Relaxed structures: Fm-3m CaO(100) on P42/mnm MgTa2O6(100)

4 cells of CaO(100) on 1 of MgTa2O6(100), with [001] along [010]; the film is strained by −1.8% and −4.3% in the plane and +1.8% along its normal. The learned potential PET-MAD placed the film on the substrate, for up to three pairs of terminations. DFT then relaxed up to 6 Å on each side of the interface, with the rest of the substrate held and the rest of the film rigid, and the same atoms of each slab alone.

The strained slab of Fm-3m CaO(100) alone (32 Ca and 32 O atoms), relaxed in r2SCAN+rVV10:
64
Lattice="4.7057 0 0 0 9.1756 0 0 0 30.24" pbc="T T F"
Ca 2.189 0.008 6.63
Ca 4.542 2.302 6.63
Ca 2.189 4.596 6.629
Ca 4.542 6.89 6.629
O 4.542 0.008 6.657
O 2.189 2.302 6.657
O 4.542 4.596 6.656
O 2.189 6.89 6.657
O 2.188 0.008 9.025
Ca 4.542 0.008 9.036
Ca 2.189 2.303 9.036
O 4.541 2.302 9.025
O 2.188 4.596 9.025
Ca 4.541 4.597 9.036
Ca 2.188 6.89 9.036
O 4.541 6.89 9.025
Ca 2.188 0.009 11.459
O 4.541 0.009 11.459
O 2.188 2.303 11.459
Ca 4.541 2.303 11.459
Ca 2.188 4.597 11.459
O 4.541 4.597 11.459
O 2.188 6.891 11.459
Ca 4.541 6.891 11.459
O 2.188 0.009 13.899
Ca 4.541 0.009 13.899
Ca 2.188 2.303 13.899
O 4.541 2.303 13.899
O 2.188 4.597 13.899
Ca 4.541 4.597 13.899
Ca 2.188 6.891 13.899
O 4.541 6.891 13.899
Ca 2.188 0.009 16.338
O 4.541 0.009 16.338
O 2.188 2.303 16.338
Ca 4.541 2.303 16.338
Ca 2.188 4.597 16.338
O 4.541 4.597 16.338
O 2.188 6.891 16.338
Ca 4.541 6.891 16.338
O 2.188 0.009 18.777
Ca 4.541 0.009 18.777
Ca 2.188 2.303 18.777
O 4.541 2.303 18.777
O 2.188 4.597 18.777
Ca 4.541 4.597 18.777
Ca 2.188 6.891 18.777
O 4.541 6.891 18.777
Ca 2.192 0.01 21.206
O 4.54 0.009 21.191
O 2.187 2.303 21.191
Ca 4.545 2.304 21.206
Ca 2.192 4.598 21.206
O 4.54 4.597 21.191
O 2.187 6.891 21.191
Ca 4.545 6.892 21.206
O 2.188 0.007 23.58
Ca 4.542 0.007 23.624
Ca 2.189 2.301 23.624
O 4.541 2.301 23.58
O 2.188 4.595 23.58
Ca 4.542 4.595 23.624
Ca 2.189 6.889 23.624
O 4.541 6.888 23.58
